Relaxed structures from a DFT study of gaseous MgH(NMe2); name: (dimethylamido)hydridomagnesium

They can include metastable forms and fragments. An ion may have rearranged or come apart. Learned potentials proposed many of the starting structures.

The neutral form of MgH(NMe2) (2 C, 7 H, 1 Mg and 1 N atoms, singlet), relaxed in ωB97X-D3(BJ):
11
pbc="F F F"
Mg 0.693 0.724 1.873
H 1.246 1.302 3.368
C -0.174 0.903 -0.961
N 0.074 0.077 0.2
C -0.215 -1.31 -0.091
H -1.223 0.848 -1.296
H 0.042 1.958 -0.753
H 0.449 0.61 -1.823
H -1.267 -1.463 -0.387
H -0.031 -1.947 0.783
H 0.406 -1.702 -0.913

The cation of MgH(NMe2) (2 C, 7 H, 1 Mg and 1 N atoms, charge +1, doublet), relaxed in ωB97X-D3(BJ):
11
pbc="F F F"
Mg -0.484 0.867 -1.998
H -0.842 1.515 -3.482
C -0.874 0.25 1.011
N -0.037 0.062 -0.147
C 1.142 -0.732 0.097
H -1.365 -0.705 1.25
H -1.641 1.005 0.836
H -0.271 0.524 1.884
H 1.841 -0.146 0.711
H 0.89 -1.631 0.67
H 1.641 -1.009 -0.832

The anion of MgH(NMe2) (2 C, 7 H, 1 Mg and 1 N atoms, charge -1, doublet), relaxed in ωB97X-D3(BJ):
11
pbc="F F F"
Mg 1.228 -0.681 1.783
H 2.151 0.64 2.556
C 0.037 1.094 -0.293
N 0.111 -0.246 0.218
C -0.713 -1.123 -0.562
H -0.995 1.505 -0.279
H 0.665 1.769 0.299
H 0.376 1.172 -1.349
H -1.783 -0.824 -0.561
H -0.663 -2.148 -0.179
H -0.414 -1.158 -1.632
